Relaxed surfaces of HfMoN2 (P63/mmc)

Miller indices refer to the conventional cell with roughly a = 3.0 Å, c = 10.7 Å. A slab's termination, or an adsorbate's site, needn't be the most stable one. Unless it was free, the lattice is the bulk crystal's, which may come from another functional.

A (10-11) slab (20 Hf, 20 Mo and 40 N atoms), relaxed in r2SCAN with the first 26 atoms held:
80
Lattice="6.164 0 0 1.541 10.9351 0 0 0 27.9418" pbc="T T F"
N 3.082 8.149 11.927
N 6.164 8.149 11.927
Mo 1.541 6.627 12.461
Mo 4.623 6.627 12.461
Hf 3.082 3.839 12.677
Hf 6.164 3.839 12.677
Mo 1.541 1.051 12.892
Mo 4.623 1.051 12.892
N 1.541 10.464 13.427
N 4.623 10.464 13.427
N 1.541 4.888 13.858
N 4.623 4.888 13.858
Hf 3.082 8.981 13.971
Hf 6.164 8.981 13.971
N 3.082 2.138 14.084
N 6.164 2.138 14.084
N 1.541 7.497 14.515
N 4.623 7.497 14.515
Mo 3.082 5.975 15.049
Mo 6.164 5.975 15.049
Hf 1.541 3.187 15.265
Hf 4.623 3.187 15.265
Mo 3.082 0.399 15.481
Mo 6.164 0.399 15.481
N 3.082 9.812 16.015
N 6.164 9.812 16.015
Hf 6.141 5.408 7.007
N 1.465 6.612 7.582
N 4.667 6.606 7.586
Mo 3.071 7.821 8.239
N 3.08 1.431 8.281
Mo 6.153 7.943 8.34
N 1.531 9.374 8.277
N 4.617 9.362 8.256
N 6.171 1.493 8.382
Hf 3.069 10.848 8.371
Hf 6.164 10.905 8.467
Mo 1.679 2.867 8.669
Mo 4.479 2.879 8.704
N 6.155 4.364 8.707
N 3.073 4.34 8.902
Hf 1.559 5.705 9.674
Hf 4.59 5.713 9.679
N 3.069 10.741 10.424
N 6.143 10.833 10.538
Mo 2.916 1.472 10.568
Mo 6.278 1.536 10.579
Hf 1.536 9.032 10.604
Hf 4.618 9.027 10.601
N 6.163 5.531 11.353
N 3.079 5.551 11.376
N 4.608 2.65 11.554
N 1.544 2.711 11.635
N 6.161 4.316 16.306
N 3.097 4.376 16.388
N 1.542 1.495 16.588
N 4.626 1.475 16.566
Hf 1.546 8.929 17.338
Hf 4.628 8.935 17.341
Mo 1.427 5.49 17.362
Mo 4.789 5.555 17.373
N 3.103 7.128 17.404
N 6.177 7.22 17.518
Hf 3.115 1.314 18.263
Hf 6.146 1.321 18.268
N 4.632 2.686 19.04
N 1.55 2.662 19.235
Mo 3.226 4.147 19.238
Mo 6.026 4.159 19.273
Hf 3.082 7.057 19.475
N 1.534 5.533 19.559
Hf 6.177 7.114 19.571
Mo 3.093 10.018 19.602
N 4.625 5.595 19.661
N 1.551 8.587 19.665
N 4.629 8.6 19.686
Mo 6.175 10.14 19.703
N 0.076 0.414 20.36
N 3.038 0.42 20.356
Hf 1.564 1.618 20.935
